Relaxed structures from a DFT study of a vacancy of O at the 180° domain wall on (010) in polar orthorhombic (Pca21) ZrO2

They can include metastable forms and reference structures, such as a clean host or a free molecule. Learned potentials proposed many of the starting structures, and made any amorphous part.

The defect with the wall at one place (O111Zr56), relaxed in r2SCAN+rVV10:
167
Lattice="5.0826 5.2714 0 -5.0826 5.2714 0 0.0007 0.0002 35.3542" pbc="T T T"
O -1.282 1.377 0.223
O -3.824 6.532 0.223
O 1.259 6.532 0.222
O -1.282 6.649 0.223
Zr 0.018 2.812 1.167
Zr -2.523 5.096 1.166
Zr 2.56 5.096 1.166
Zr 0.018 8.083 1.167
O -3.169 3.307 2.134
O 1.914 3.307 2.135
O -0.628 4.6 2.135
O -0.628 9.871 2.135
O -0.616 1.961 2.906
O -3.158 5.945 2.906
O 1.924 5.945 2.906
O -0.616 7.232 2.906
Zr 0.043 0.168 3.874
Zr 0.043 5.44 3.874
Zr -2.498 7.736 3.874
Zr 2.584 7.736 3.873
O -1.224 3.872 4.84
O -3.766 4.032 4.84
O 1.317 4.032 4.84
O -1.224 9.143 4.84
O 1.317 1.395 5.253
O -1.224 6.508 5.253
O 3.858 6.508 5.253
O 1.317 6.667 5.253
Zr 0.045 2.803 6.22
Zr -2.497 5.099 6.22
Zr 2.586 5.099 6.22
Zr 0.044 8.075 6.221
O -3.154 3.306 7.187
O 1.929 3.306 7.187
O -0.613 4.595 7.187
O -0.613 9.866 7.187
O -0.622 1.96 7.959
O -3.163 5.94 7.959
O 1.919 5.94 7.959
O -0.622 7.232 7.959
Zr 0.025 0.172 8.928
Zr 0.025 5.443 8.928
Zr -2.516 7.728 8.928
Zr 2.567 7.727 8.927
O 1.267 3.891 9.871
O -1.274 4.007 9.872
O 3.809 4.008 9.87
O 1.267 9.162 9.87
O 1.295 1.371 10.312
O -1.246 6.527 10.312
O 3.836 6.527 10.312
O 1.295 6.642 10.312
Zr -0.004 2.807 11.257
Zr -2.546 5.091 11.256
Zr 2.538 5.091 11.256
Zr -0.004 8.077 11.256
O -1.895 3.304 12.228
O 0.648 4.592 12.228
O -1.897 8.573 12.223
O 0.643 9.865 12.223
O 0.635 1.957 12.997
O -1.909 5.939 12.995
O 3.178 5.94 12.995
O 0.638 7.224 12.993
Zr -0.023 0.163 13.962
Zr -0.027 5.434 13.964
Zr -2.568 7.737 13.963
Zr 2.517 7.73 13.963
O 1.24 3.864 14.946
O -1.294 4.026 14.945
O 3.787 4.034 14.925
O 1.246 9.135 14.925
O -1.296 1.398 15.343
O -3.84 6.502 15.347
O 1.24 6.496 15.345
O -1.298 6.669 15.327
Zr -0.02 2.789 16.32
Zr -2.563 5.096 16.308
Zr 2.526 5.101 16.316
Zr -0.026 8.068 16.31
O -1.871 3.325 17.313
O 3.197 3.316 17.274
O 0.674 4.561 17.329
O 0.669 9.846 17.28
O -1.857 5.967 18.008
O 3.173 5.965 18.034
O 0.648 7.222 18.04
O 0.648 1.931 18.063
Zr -0.002 0.139 19.02
Zr -0.043 5.432 19.005
Zr -2.59 7.741 19.005
Zr 2.524 7.728 19.017
O 1.226 3.808 20.037
O 3.763 4.037 19.998
O -1.319 4.058 19.996
O 1.23 9.147 19.994
O -1.247 1.397 20.391
O 1.222 6.49 20.394
O -1.398 6.686 20.418
Zr -0.068 2.831 21.394
Zr -2.597 5.134 21.354
Zr 2.514 5.099 21.373
Zr -0.048 8.083 21.367
O 0.619 9.885 22.326
O -1.932 3.33 22.35
O 3.209 3.349 22.381
O 0.659 4.596 22.379
O 0.689 1.924 23.04
O -1.892 5.966 23.09
O 3.189 5.981 23.079
O 0.634 7.236 23.087
Zr -0.051 0.166 24.067
Zr -0.049 5.446 24.076
Zr -2.578 7.743 24.076
Zr 2.487 7.752 24.075
O 1.214 9.144 25.049
O 1.218 3.86 25.056
O -1.323 4.051 25.055
O 3.76 4.053 25.061
O -1.32 1.417 25.44
O -3.867 6.502 25.437
O 1.22 6.506 25.448
O -1.323 6.689 25.457
Zr -0.045 2.803 26.428
Zr -2.588 5.115 26.428
Zr 2.495 5.113 26.429
Zr -0.044 8.08 26.433
O -1.895 3.335 27.418
O 3.192 3.337 27.424
O 0.649 4.583 27.42
O 0.65 9.855 27.42
O 0.654 1.946 28.139
O -1.891 5.969 28.142
O 3.195 5.972 28.138
O 0.651 7.218 28.142
Zr -0.04 0.17 29.134
Zr -0.04 5.44 29.134
Zr -2.58 7.746 29.134
Zr 2.502 7.747 29.133
O 1.225 3.869 30.109
O -1.316 4.045 30.109
O 3.767 4.046 30.11
O 1.225 9.141 30.109
O -1.316 1.407 30.508
O -3.858 6.507 30.51
O 1.226 6.507 30.509
O -1.316 6.679 30.51
Zr -0.042 2.807 31.486
Zr -2.583 5.106 31.486
Zr 2.499 5.107 31.486
Zr -0.042 8.078 31.486
O -1.919 3.314 32.454
O 3.163 3.314 32.454
O 0.622 4.598 32.454
O 0.623 9.87 32.454
O 0.636 1.964 33.221
O -1.905 5.947 33.221
O 3.178 5.947 33.221
O 0.636 7.236 33.221
Zr -0.013 0.177 34.193
Zr -0.013 5.449 34.193
Zr -2.555 7.733 34.192
Zr 2.528 7.733 34.193
O -1.254 3.897 35.135
O -3.795 4.013 35.136
O 1.287 4.013 35.136
O -1.254 9.168 35.135

The defect with the wall at one place (O111Zr56), relaxed in r2SCAN+rVV10:
167
Lattice="5.0826 5.2714 0 -5.0826 5.2714 0 0.0007 0.0002 35.3542" pbc="T T T"
O -1.234 1.381 0.22
O -3.776 6.536 0.221
O 1.306 6.537 0.22
O -1.235 6.652 0.22
Zr 0.065 2.817 1.164
Zr -2.477 5.102 1.165
Zr 2.606 5.103 1.165
Zr 0.064 8.089 1.164
O -3.128 3.316 2.135
O 1.959 3.314 2.13
O -0.585 4.604 2.135
O -0.583 9.878 2.131
O -0.571 1.969 2.902
O -3.115 5.951 2.904
O 1.965 5.956 2.901
O -0.576 7.24 2.902
Zr 0.088 0.171 3.872
Zr 0.086 5.45 3.871
Zr -2.458 7.745 3.87
Zr 2.629 7.745 3.872
O 1.357 4.045 4.832
O -1.184 9.146 4.832
O -1.186 3.882 4.852
O -3.72 4.043 4.854
O -1.182 1.239 5.235
O -1.184 6.51 5.251
O -3.723 6.677 5.254
O 1.362 6.684 5.252
Zr 0.083 2.812 6.216
Zr -2.46 5.119 6.229
Zr 2.628 5.112 6.217
Zr 0.077 8.079 6.224
O -3.153 3.348 7.237
O 1.936 3.333 7.187
O -0.608 4.583 7.22
O -0.593 9.864 7.182
O -0.622 1.941 7.915
O 1.956 5.958 7.948
O -0.569 7.214 7.941
O -3.127 5.978 7.969
Zr 0.112 0.167 8.912
Zr 0.081 5.451 8.925
Zr 2.648 7.747 8.913
Zr -2.476 7.769 8.927
O -1.158 3.849 9.903
O 1.376 4.033 9.902
O -3.704 4.102 9.945
O -1.158 9.142 9.906
O -1.08 1.222 10.325
O -1.231 6.511 10.298
O 1.383 6.69 10.301
Zr 0.12 2.774 11.262
Zr -2.41 5.077 11.302
Zr 2.654 5.097 11.275
Zr 0.092 8.081 11.282
O 1.986 3.294 12.235
O -3.137 3.312 12.287
O -0.546 4.577 12.258
O -0.604 9.83 12.289
O -3.166 5.984 12.949
O -0.585 1.941 12.998
O 1.971 5.943 12.995
O -0.585 7.198 12.987
Zr 0.101 0.165 13.984
Zr 0.118 5.427 13.984
Zr -2.427 7.742 13.976
Zr 2.654 7.733 13.985
O -1.154 3.857 14.963
O -3.695 4.048 14.964
O 1.391 4.036 14.958
O -1.155 9.126 14.97
O -1.157 6.491 15.348
O -3.693 6.678 15.346
O -1.154 1.219 15.365
O 1.385 6.674 15.356
Zr 0.11 2.793 16.338
Zr -2.432 5.105 16.337
Zr 2.649 5.1 16.342
Zr 0.11 8.067 16.338
O -3.127 3.326 17.329
O 1.953 3.325 17.33
O -0.583 4.573 17.327
O -0.588 9.843 17.333
O -3.132 5.963 18.048
O -0.591 7.207 18.047
O -0.588 1.939 18.051
O 1.953 5.962 18.051
Zr 0.102 0.162 19.044
Zr 0.102 5.432 19.042
Zr -2.439 7.738 19.044
Zr 2.644 7.74 19.043
O -1.163 3.863 20.018
O -3.704 4.04 20.018
O 1.378 4.039 20.018
O -1.163 9.133 20.019
O -1.163 1.23 20.419
O -1.163 6.5 20.418
O -3.704 6.673 20.419
O 1.378 6.673 20.418
Zr 0.104 2.802 21.395
Zr -2.437 5.101 21.396
Zr 2.645 5.101 21.396
Zr 0.104 8.073 21.395
O -3.102 3.31 22.363
O 1.98 3.31 22.363
O -0.56 4.594 22.363
O -0.56 9.866 22.363
O -0.574 1.961 23.13
O -3.115 5.944 23.13
O 1.967 5.944 23.13
O -0.575 7.232 23.13
Zr 0.074 0.175 24.102
Zr 0.074 5.447 24.102
Zr -2.467 7.731 24.102
Zr 2.616 7.731 24.102
O 1.315 3.895 25.045
O -1.227 4.012 25.044
O 3.856 4.012 25.044
O 1.315 9.167 25.044
O -1.199 1.26 25.486
O -1.199 6.531 25.486
O -3.74 6.648 25.486
O 1.342 6.648 25.486
Zr 0.042 2.812 26.429
Zr -2.5 5.096 26.43
Zr 2.583 5.096 26.43
Zr 0.042 8.084 26.429
O -1.853 3.309 27.397
O -4.395 4.601 27.397
O 0.687 4.601 27.397
O -1.854 8.58 27.397
O 0.677 1.963 28.169
O -1.864 5.947 28.169
O 3.218 5.948 28.169
O 0.677 7.234 28.169
Zr 0.018 0.172 29.137
Zr 0.017 5.443 29.137
Zr -2.524 7.74 29.137
Zr 2.559 7.74 29.137
O 1.285 3.876 30.103
O -1.257 4.036 30.103
O 3.826 4.036 30.103
O 1.285 9.148 30.103
O -1.256 1.4 30.516
O -3.798 6.513 30.516
O 1.285 6.513 30.516
O -1.256 6.672 30.516
Zr 0.016 2.809 31.483
Zr -2.525 5.105 31.483
Zr 2.557 5.105 31.483
Zr 0.016 8.081 31.483
O -1.867 3.313 32.45
O -4.409 4.602 32.449
O 0.673 4.602 32.449
O -1.868 8.584 32.449
O 0.683 1.968 33.222
O -1.859 5.948 33.221
O 3.224 5.948 33.221
O 0.683 7.24 33.221
Zr 0.036 0.181 34.19
Zr 0.036 5.452 34.19
Zr -2.506 7.737 34.191
Zr 2.577 7.737 34.191
O -1.206 3.901 35.134
O -3.747 4.017 35.133
O 1.335 4.018 35.132
O -1.206 9.172 35.132

The defect with the wall at one place (O111Zr56), relaxed in r2SCAN+rVV10:
167
Lattice="5.0826 5.2714 0 -5.0826 5.2714 0 0.0007 0.0002 35.3542" pbc="T T T"
O -1.277 1.374 0.224
O -3.818 6.528 0.223
O 1.265 6.528 0.223
O -1.277 6.645 0.223
Zr 0.024 2.809 1.168
Zr -2.518 5.093 1.167
Zr 2.565 5.093 1.167
Zr 0.024 8.08 1.168
O -3.163 3.304 2.135
O 1.919 3.304 2.136
O -0.623 4.597 2.135
O -0.622 9.868 2.135
O -0.612 1.958 2.907
O -3.154 5.942 2.907
O 1.929 5.942 2.907
O -0.612 7.229 2.907
Zr 0.048 0.165 3.875
Zr 0.048 5.436 3.875
Zr -2.494 7.733 3.875
Zr 2.589 7.733 3.875
O -1.219 3.869 4.841
O -3.76 4.029 4.84
O 1.322 4.028 4.842
O -1.22 9.14 4.841
O 1.322 1.393 5.255
O -1.22 6.504 5.253
O 3.863 6.505 5.254
O 1.322 6.663 5.254
Zr 0.049 2.8 6.222
Zr -2.493 5.096 6.222
Zr 2.592 5.096 6.221
Zr 0.05 8.071 6.221
O -3.146 3.301 7.185
O 1.932 3.305 7.19
O -0.611 4.591 7.19
O -0.605 9.866 7.184
O -0.618 1.957 7.96
O -3.159 5.938 7.961
O 1.924 5.936 7.962
O -0.617 7.229 7.957
Zr 0.031 0.17 8.927
Zr 0.03 5.439 8.929
Zr -2.511 7.728 8.931
Zr 2.57 7.722 8.928
O 1.269 3.89 9.881
O -1.265 3.996 9.88
O 3.815 4.008 9.859
O 1.274 9.157 9.859
O 1.299 1.371 10.319
O -1.244 6.518 10.301
O 3.843 6.525 10.318
O 1.297 6.639 10.318
Zr 0 2.798 11.264
Zr -2.542 5.083 11.25
Zr 2.544 5.09 11.259
Zr -0.006 8.078 11.252
O -1.894 3.301 12.234
O 3.175 3.293 12.193
O 0.65 4.58 12.249
O 0.647 9.865 12.199
O 0.621 1.946 13.028
O -1.889 5.945 12.977
O 3.139 5.944 13.003
O 0.615 7.238 13.007
Zr -2.591 7.734 13.949
Zr -0.003 0.142 13.963
Zr -0.045 5.436 13.951
Zr 2.521 7.723 13.963
O -1.317 4.049 14.932
O 3.766 4.028 14.934
O 1.233 9.154 14.93
O 1.23 3.816 14.972
O -1.244 1.39 15.339
O 1.224 6.494 15.342
O -1.395 6.68 15.364
Zr -0.062 2.831 16.332
Zr -2.595 5.13 16.295
Zr 2.518 5.097 16.312
Zr -0.046 8.082 16.307
O -1.933 3.326 17.287
O 3.209 3.346 17.318
O 0.658 4.595 17.317
O 0.618 9.884 17.264
O 0.688 1.923 17.98
O -1.895 5.963 18.032
O 3.186 5.977 18.022
O 0.63 7.236 18.03
Zr -0.051 0.166 19.008
Zr -0.048 5.445 19.017
Zr -2.578 7.741 19.015
Zr 2.487 7.751 19.015
O 1.218 3.859 19.995
O -1.323 4.05 19.994
O 3.76 4.052 20.001
O 1.214 9.143 19.989
O -1.32 1.416 20.379
O -3.867 6.501 20.377
O 1.22 6.504 20.387
O -1.323 6.688 20.397
Zr -0.045 2.802 21.368
Zr -2.587 5.115 21.368
Zr 2.496 5.112 21.369
Zr -0.044 8.078 21.373
O -1.892 3.336 22.36
O 3.196 3.337 22.367
O 0.652 4.58 22.362
O 0.654 9.852 22.362
O 0.655 1.943 23.077
O -1.889 5.97 23.08
O 3.197 5.973 23.076
O 0.653 7.215 23.08
Zr -0.042 0.167 24.074
Zr -0.043 5.437 24.073
Zr -2.583 7.747 24.074
Zr 2.499 7.748 24.072
O 1.222 3.862 25.057
O -1.319 4.05 25.056
O 3.764 4.051 25.058
O 1.222 9.134 25.057
O -1.319 1.415 25.444
O -3.86 6.498 25.445
O 1.223 6.498 25.445
O -1.318 6.686 25.446
Zr -0.041 2.801 26.431
Zr -2.582 5.11 26.431
Zr 2.5 5.111 26.431
Zr -0.041 8.073 26.431
O -1.887 3.332 27.422
O 3.196 3.332 27.422
O 0.655 4.578 27.422
O 0.655 9.85 27.422
O 0.658 1.942 28.141
O -1.883 5.968 28.141
O 3.2 5.968 28.14
O 0.658 7.213 28.141
Zr -0.034 0.165 29.135
Zr -0.034 5.437 29.135
Zr -2.575 7.743 29.135
Zr 2.507 7.743 29.135
O 1.23 3.865 30.11
O -1.311 4.042 30.11
O 3.772 4.043 30.11
O 1.231 9.137 30.11
O -1.311 1.404 30.51
O -3.852 6.503 30.51
O 1.231 6.503 30.51
O -1.311 6.676 30.51
Zr -0.037 2.803 31.487
Zr -2.578 5.103 31.487
Zr 2.504 5.103 31.487
Zr -0.037 8.075 31.487
O -1.914 3.311 32.455
O 3.169 3.31 32.455
O 0.628 4.595 32.455
O 0.628 9.866 32.455
O 0.641 1.961 33.222
O -1.9 5.944 33.222
O 3.183 5.944 33.222
O 0.641 7.232 33.222
Zr -0.008 0.174 34.194
Zr -0.008 5.445 34.194
Zr -2.549 7.73 34.194
Zr 2.534 7.73 34.194
O -1.248 3.893 35.136
O -3.79 4.009 35.137
O 1.293 4.009 35.137
O -1.248 9.165 35.136

The defect with the wall at one place (O111Zr56), relaxed in r2SCAN+rVV10:
167
Lattice="5.0826 5.2714 0 -5.0826 5.2714 0 0.0007 0.0002 35.3542" pbc="T T T"
O -1.282 1.375 0.223
O -3.824 6.531 0.224
O 1.259 6.531 0.224
O -1.282 6.647 0.223
Zr 0.017 2.811 1.169
Zr -2.524 5.096 1.169
Zr 2.559 5.096 1.169
Zr 0.017 8.082 1.169
O -3.174 3.309 2.138
O 1.909 3.309 2.139
O -0.633 4.598 2.139
O -0.633 9.869 2.138
O -0.622 1.96 2.906
O -3.163 5.946 2.906
O 1.919 5.947 2.906
O -0.622 7.231 2.906
Zr 0.04 0.168 3.876
Zr 0.04 5.44 3.876
Zr -2.501 7.739 3.876
Zr 2.582 7.739 3.876
O -3.769 4.038 4.85
O 1.313 4.039 4.849
O -1.228 9.14 4.848
O -1.228 3.869 4.85
O 1.312 1.404 5.252
O -1.229 6.502 5.252
O 3.854 6.503 5.251
O 1.312 6.677 5.251
Zr 0.036 2.801 6.227
Zr -2.506 5.106 6.228
Zr 2.577 5.106 6.227
Zr 0.035 8.073 6.228
O -3.195 3.328 7.217
O 1.892 3.326 7.212
O -0.652 4.579 7.217
O -0.651 9.853 7.213
O -0.651 1.945 7.942
O -3.194 5.962 7.944
O 1.886 5.966 7.94
O -0.654 7.216 7.944
Zr 0.034 0.163 8.932
Zr 0.032 5.439 8.933
Zr -2.511 7.741 8.933
Zr 2.575 7.74 8.933
O -1.236 3.873 9.909
O -3.772 4.037 9.91
O 1.307 4.039 9.894
O -1.234 9.138 9.897
O 1.31 1.395 10.315
O -1.233 6.507 10.315
O 3.852 6.506 10.3
O 1.313 6.671 10.313
Zr 0.036 2.807 11.277
Zr -2.507 5.104 11.287
Zr 2.584 5.1 11.28
Zr 0.036 8.077 11.283
O 1.917 3.307 12.223
O -0.606 9.87 12.229
O -3.153 3.306 12.255
O -0.618 4.598 12.251
O -0.642 1.96 13.007
O 1.923 5.925 13.037
O -0.601 7.224 13.027
O -3.164 5.939 13.05
Zr 0.028 0.18 13.992
Zr 0.005 5.455 13.984
Zr -2.543 7.739 13.977
Zr 2.565 7.731 13.984
O 1.264 3.845 14.949
O -1.275 4.014 14.924
O 3.8 4.017 14.934
O 1.265 9.179 14.933
O -1.194 1.26 15.387
O -1.334 6.543 15.376
O 1.282 6.642 15.374
Zr 0 2.806 16.299
Zr -2.541 5.078 16.327
Zr 2.537 5.091 16.319
Zr -0.02 8.091 16.309
O -1.923 3.289 17.274
O 3.189 3.317 17.292
O 0.645 4.61 17.282
O 0.629 9.878 17.269
O 0.674 1.934 18.001
O -1.903 5.938 18.06
O 3.171 5.946 18.053
O 0.615 7.242 18.054
Zr -0.036 0.165 19.016
Zr -0.029 5.437 19.016
Zr -2.566 7.73 19.02
Zr 2.499 7.739 19.019
O 1.235 3.86 19.988
O -1.307 4.036 19.991
O 3.777 4.037 19.996
O 1.232 9.142 19.991
O -1.302 1.406 20.388
O -3.85 6.501 20.384
O 1.238 6.5 20.395
O -1.305 6.674 20.402
Zr -0.03 2.799 21.368
Zr -2.57 5.106 21.368
Zr 2.513 5.104 21.369
Zr -0.028 8.072 21.372
O -1.879 3.33 22.36
O 3.206 3.33 22.364
O 0.664 4.576 22.36
O 0.664 9.848 22.362
O 0.663 1.94 23.079
O -1.881 5.964 23.082
O 3.204 5.966 23.078
O 0.661 7.212 23.082
Zr -0.033 0.163 24.073
Zr -0.033 5.433 24.073
Zr -2.574 7.742 24.074
Zr 2.508 7.743 24.073
O 1.231 3.859 25.056
O -1.31 4.046 25.056
O 3.772 4.046 25.057
O 1.231 9.131 25.057
O -1.31 1.41 25.445
O -3.852 6.495 25.446
O 1.232 6.495 25.446
O -1.309 6.681 25.446
Zr -0.034 2.798 26.431
Zr -2.575 5.107 26.431
Zr 2.508 5.107 26.431
Zr -0.033 8.07 26.431
O -1.881 3.329 27.422
O 3.201 3.329 27.422
O 0.66 4.576 27.422
O 0.66 9.848 27.422
O 0.662 1.94 28.141
O -1.879 5.965 28.141
O 3.204 5.966 28.141
O 0.662 7.211 28.141
Zr -0.031 0.164 29.135
Zr -0.031 5.435 29.135
Zr -2.573 7.742 29.135
Zr 2.51 7.742 29.135
O 1.232 3.864 30.11
O -1.309 4.042 30.111
O 3.773 4.042 30.11
O 1.232 9.136 30.11
O -1.309 1.403 30.51
O -3.851 6.503 30.51
O 1.232 6.503 30.51
O -1.309 6.675 30.51
Zr -0.037 2.803 31.487
Zr -2.578 5.103 31.488
Zr 2.505 5.103 31.488
Zr -0.037 8.075 31.487
O -1.915 3.31 32.455
O 3.168 3.31 32.455
O 0.626 4.596 32.455
O 0.626 9.867 32.455
O 0.639 1.961 33.222
O -1.903 5.945 33.222
O 3.18 5.945 33.222
O 0.639 7.233 33.222
Zr -0.012 0.175 34.194
Zr -0.012 5.446 34.194
Zr -2.553 7.732 34.194
Zr 2.529 7.732 34.194
O -1.253 3.895 35.138
O -3.795 4.011 35.137
O 1.288 4.011 35.138
O -1.253 9.167 35.137

The defect with the wall at one place (O111Zr56), relaxed in r2SCAN+rVV10:
167
Lattice="5.0826 5.2714 0 -5.0826 5.2714 0 0.0007 0.0002 35.3542" pbc="T T T"
O -1.229 1.377 0.218
O -3.771 6.533 0.219
O 1.312 6.533 0.219
O -1.229 6.648 0.218
Zr 0.07 2.813 1.164
Zr -2.471 5.098 1.164
Zr 2.611 5.098 1.164
Zr 0.07 8.084 1.164
O -3.123 3.312 2.134
O 1.96 3.312 2.134
O -0.581 4.6 2.134
O -0.581 9.872 2.134
O -0.57 1.964 2.901
O -3.111 5.949 2.902
O 1.971 5.95 2.901
O -0.571 7.235 2.901
Zr 0.092 0.171 3.871
Zr 0.091 5.443 3.871
Zr -2.45 7.742 3.871
Zr 2.633 7.742 3.871
O -1.177 3.872 4.847
O -3.718 4.043 4.846
O 1.364 4.043 4.845
O -1.177 9.144 4.845
O -1.178 1.234 5.246
O -1.178 6.505 5.247
O -3.719 6.681 5.247
O 1.363 6.682 5.245
Zr 0.086 2.805 6.223
Zr -2.456 5.111 6.224
Zr 2.627 5.112 6.223
Zr 0.085 8.077 6.223
O -3.15 3.336 7.216
O 1.938 3.334 7.211
O -0.607 4.581 7.217
O -0.605 9.856 7.211
O -0.603 1.949 7.935
O -3.146 5.969 7.938
O 1.933 5.973 7.934
O -0.608 7.22 7.936
Zr 0.086 0.166 8.927
Zr 0.084 5.444 8.927
Zr -2.46 7.749 8.927
Zr 2.628 7.749 8.929
O -1.185 3.874 9.916
O -3.718 4.05 9.918
O 1.358 4.051 9.897
O -1.182 9.137 9.897
O -1.18 1.233 10.288
O -1.182 6.505 10.305
O -3.721 6.681 10.308
O 1.364 6.688 10.306
Zr 0.085 2.81 11.277
Zr -2.458 5.119 11.289
Zr 2.631 5.112 11.279
Zr 0.079 8.077 11.285
O 1.937 3.332 12.247
O -0.591 9.864 12.242
O -3.151 3.346 12.296
O -0.605 4.584 12.28
O -0.625 1.94 12.975
O -3.131 5.977 13.03
O 1.952 5.958 13.008
O -0.573 7.213 13.002
Zr 0.106 0.169 13.974
Zr 0.076 5.451 13.987
Zr 2.642 7.745 13.975
Zr -2.48 7.767 13.987
O -1.164 3.854 14.955
O 1.37 4.029 14.955
O -3.709 4.094 14.997
O -1.163 9.148 14.957
O -1.087 1.23 15.388
O -1.237 6.517 15.363
O 1.377 6.681 15.365
Zr 0.117 2.78 16.318
Zr 2.653 5.09 16.331
Zr 0.089 8.083 16.336
Zr -2.412 5.07 16.358
O -3.103 3.287 17.314
O 2.017 3.269 17.263
O -0.514 4.599 17.288
O -0.571 9.85 17.317
O -3.141 5.955 18.038
O -0.564 1.962 18.079
O 1.992 5.918 18.077
O -0.564 7.22 18.07
Zr 0.075 0.175 19.043
Zr 0.093 5.438 19.041
Zr -2.454 7.726 19.034
Zr 2.627 7.72 19.043
O 1.327 3.885 19.975
O -1.217 4.007 19.979
O 1.324 9.162 19.983
O -1.218 9.276 19.987
O -1.188 1.252 20.434
O -1.191 6.525 20.418
O -3.727 6.639 20.417
O 1.352 6.639 20.424
Zr 0.054 2.803 21.365
Zr -2.49 5.089 21.366
Zr 2.593 5.087 21.371
Zr 0.052 8.077 21.365
O -1.838 3.303 22.336
O -4.382 4.592 22.338
O 0.701 4.591 22.334
O -1.84 8.574 22.339
O 0.689 1.953 23.102
O -1.852 5.941 23.104
O 3.228 5.94 23.108
O 0.689 7.225 23.104
Zr 0.025 0.162 24.074
Zr 0.025 5.434 24.073
Zr -2.516 7.733 24.075
Zr 2.566 7.734 24.073
O 1.292 3.864 25.047
O -1.25 4.034 25.048
O 3.833 4.034 25.049
O 1.292 9.135 25.048
O -1.248 1.401 25.449
O -3.79 6.497 25.449
O 1.292 6.497 25.449
O -1.248 6.671 25.449
Zr 0.027 2.797 26.425
Zr -2.514 5.102 26.426
Zr 2.568 5.102 26.425
Zr 0.027 8.068 26.425
O -1.826 3.325 27.415
O -4.368 4.576 27.415
O 0.715 4.576 27.414
O -1.826 8.596 27.414
O 0.715 1.94 28.139
O -1.827 5.961 28.14
O 3.255 5.961 28.139
O 0.715 7.211 28.14
Zr 0.025 0.163 29.13
Zr 0.025 5.434 29.13
Zr -2.517 7.74 29.13
Zr 2.566 7.74 29.131
O 1.288 3.864 30.105
O -1.253 4.039 30.105
O 3.829 4.039 30.105
O 1.288 9.135 30.105
O -1.253 1.401 30.506
O -3.795 6.503 30.506
O 1.288 6.503 30.506
O -1.253 6.673 30.506
Zr 0.019 2.803 31.482
Zr -2.522 5.102 31.482
Zr 2.561 5.102 31.482
Zr 0.019 8.075 31.482
O -1.86 3.31 32.45
O -4.402 4.596 32.45
O 0.681 4.596 32.45
O -1.86 8.581 32.45
O 0.692 1.962 33.217
O -1.849 5.945 33.217
O 3.233 5.945 33.217
O 0.693 7.233 33.217
Zr 0.042 0.176 34.188
Zr 0.042 5.447 34.188
Zr -2.5 7.733 34.189
Zr 2.583 7.733 34.189
O -1.2 3.897 35.133
O -3.742 4.013 35.132
O 1.341 4.013 35.132
O -1.201 9.168 35.133
